Relaxed structures from a DFT study of H2 adsorbed on fluorinated monoclinic HfO2(001), with 7.6 bridging F per nm²

They can include metastable forms and reference structures, such as a clean host or a free molecule. Learned potentials proposed many of the starting structures, and made any amorphous part.

A slab (F16H2Hf32O56), relaxed in r2SCAN+rVV10 with the first 28 atoms held:
106
Lattice="10.179 0 0 0 10.3684 0 0 0 27" pbc="T T F"
F 4.031 1.17 5
F 9.121 1.17 5
F 4.032 6.354 5
F 9.121 6.354 5
O 4.256 3.743 5.235
O 9.346 3.743 5.235
O 4.256 8.927 5.235
O 9.346 8.927 5.235
F 1.398 0.967 5.609
F 6.487 0.967 5.609
F 1.398 6.151 5.609
F 6.488 6.151 5.609
Hf 3.034 4.912 6.149
Hf 8.123 4.912 6.149
Hf 3.034 10.096 6.149
Hf 8.123 10.096 6.149
Hf 0.001 2.387 6.374
Hf 5.09 2.387 6.374
Hf 0.001 7.572 6.374
Hf 5.09 7.572 6.374
O 1.676 3.53 6.748
O 6.765 3.53 6.748
O 1.676 8.714 6.748
O 6.765 8.714 6.748
O 3.606 1.24 7.465
O 8.695 1.24 7.466
O 3.606 6.424 7.466
O 8.695 6.424 7.465
O 4.036 3.889 7.773
O 9.127 3.889 7.771
O 4.037 9.073 7.77
O 9.127 9.073 7.77
O 0.853 1.597 8.263
O 5.943 1.597 8.262
O 0.853 6.781 8.264
O 5.942 6.781 8.264
Hf 2.458 2.775 8.667
Hf 7.55 2.774 8.665
Hf 2.46 7.958 8.666
Hf 7.549 7.957 8.664
Hf 4.707 0.227 9.113
Hf 9.796 0.227 9.113
Hf 4.707 5.411 9.114
Hf 9.8 5.409 9.115
O 6.36 4.218 9.449
O 1.272 4.217 9.457
O 1.269 9.401 9.451
O 6.357 9.399 9.451
O 3.139 1.326 10.056
O 8.229 1.325 10.055
O 3.139 6.509 10.058
O 8.23 6.509 10.055
O 8.709 3.846 10.346
O 3.616 9.03 10.345
O 8.704 9.031 10.344
O 3.618 3.848 10.353
O 0.397 0.955 10.952
O 5.484 0.952 10.952
O 0.396 6.135 10.957
O 5.485 6.135 10.955
Hf 2.057 4.948 11.299
Hf 7.141 4.942 11.287
Hf 2.053 10.13 11.287
Hf 7.139 10.129 11.286
Hf 4.295 2.401 11.738
Hf 9.39 2.403 11.736
Hf 4.292 7.582 11.738
Hf 9.379 7.584 11.733
O 0.831 3.562 12.132
O 5.923 3.551 12.118
O 5.909 8.749 12.129
O 0.817 8.751 12.123
O 2.711 1.289 12.641
O 7.808 1.283 12.637
O 2.711 6.475 12.647
O 7.794 6.468 12.64
O 3.168 3.946 12.947
O 8.255 3.936 12.927
O 3.156 9.123 12.924
O 8.248 9.118 12.925
O 5.073 1.646 13.656
O 10.158 1.663 13.666
O 5.056 6.85 13.663
O 10.138 6.854 13.66
Hf 1.671 2.781 14.026
Hf 6.762 2.766 14.011
Hf 1.653 7.966 14.011
Hf 6.753 7.962 14.016
Hf 3.715 0.265 14.26
Hf 8.807 0.267 14.259
Hf 3.711 5.465 14.3
Hf 8.798 5.452 14.262
F 5.375 4.19 14.736
F 0.282 4.229 14.766
F 0.284 9.413 14.772
F 5.37 9.403 14.773
O 2.492 1.428 15.185
O 7.581 1.424 15.184
O 2.422 6.601 15.18
O 7.56 6.606 15.184
F 2.735 3.99 15.417
F 7.82 3.99 15.395
F 2.74 9.166 15.392
F 7.825 9.172 15.392
H 5.079 5.911 16.382
H 4.415 6.234 16.531

A slab (F16H2Hf32O56), relaxed in r2SCAN+rVV10 with the first 28 atoms held:
106
Lattice="10.179 0 0 0 10.3684 0 0 0 27" pbc="T T F"
F 4.031 1.17 5
F 9.121 1.17 5
F 4.032 6.354 5
F 9.121 6.354 5
O 4.256 3.743 5.235
O 9.346 3.743 5.235
O 4.256 8.927 5.235
O 9.346 8.927 5.235
F 1.398 0.967 5.609
F 6.487 0.967 5.609
F 1.398 6.151 5.609
F 6.488 6.151 5.609
Hf 3.034 4.912 6.149
Hf 8.123 4.912 6.149
Hf 3.034 10.096 6.149
Hf 8.123 10.096 6.149
Hf 0.001 2.387 6.374
Hf 5.09 2.387 6.374
Hf 0.001 7.572 6.374
Hf 5.09 7.572 6.374
O 1.676 3.53 6.748
O 6.765 3.53 6.748
O 1.676 8.714 6.748
O 6.765 8.714 6.748
O 3.606 1.24 7.465
O 8.695 1.24 7.466
O 3.606 6.424 7.466
O 8.695 6.424 7.465
O 4.036 3.889 7.773
O 9.127 3.889 7.771
O 4.037 9.073 7.77
O 9.127 9.073 7.77
O 0.853 1.597 8.263
O 5.943 1.597 8.262
O 0.853 6.781 8.264
O 5.942 6.781 8.264
Hf 2.458 2.775 8.667
Hf 7.55 2.773 8.665
Hf 2.46 7.958 8.666
Hf 7.549 7.957 8.664
Hf 4.707 0.227 9.113
Hf 9.796 0.227 9.113
Hf 4.707 5.411 9.114
Hf 9.8 5.409 9.115
O 6.36 4.218 9.449
O 1.271 4.217 9.457
O 1.269 9.401 9.451
O 6.357 9.399 9.452
O 3.139 1.325 10.056
O 8.229 1.325 10.055
O 3.139 6.509 10.057
O 8.23 6.509 10.055
O 8.709 3.845 10.346
O 3.616 9.03 10.345
O 8.704 9.03 10.344
O 3.618 3.847 10.353
O 0.397 0.954 10.952
O 5.484 0.952 10.952
O 0.396 6.135 10.958
O 5.485 6.134 10.955
Hf 2.057 4.948 11.299
Hf 7.141 4.942 11.287
Hf 2.052 10.13 11.287
Hf 7.139 10.129 11.287
Hf 4.295 2.401 11.739
Hf 9.39 2.403 11.737
Hf 4.292 7.582 11.738
Hf 9.379 7.583 11.733
O 0.831 3.562 12.132
O 5.922 3.55 12.118
O 5.909 8.749 12.13
O 0.817 8.751 12.123
O 2.711 1.289 12.642
O 7.808 1.283 12.638
O 2.711 6.475 12.647
O 7.793 6.468 12.64
O 3.168 3.946 12.947
O 8.254 3.936 12.928
O 3.156 9.123 12.924
O 8.247 9.119 12.925
O 5.072 1.646 13.657
O 10.158 1.663 13.666
O 5.055 6.851 13.665
O 10.137 6.854 13.66
Hf 1.671 2.781 14.026
Hf 6.762 2.765 14.011
Hf 1.653 7.965 14.011
Hf 6.752 7.961 14.017
Hf 3.714 0.265 14.261
Hf 8.807 0.266 14.26
Hf 3.71 5.465 14.301
Hf 8.798 5.452 14.263
F 5.375 4.19 14.736
F 0.282 4.229 14.765
F 0.284 9.413 14.771
F 5.37 9.404 14.772
O 2.491 1.427 15.185
O 7.581 1.423 15.184
O 2.42 6.6 15.179
O 7.559 6.605 15.184
F 2.734 3.989 15.418
F 7.82 3.989 15.395
F 2.74 9.165 15.392
F 7.826 9.171 15.392
H 5.072 5.907 16.379
H 4.41 6.233 16.529
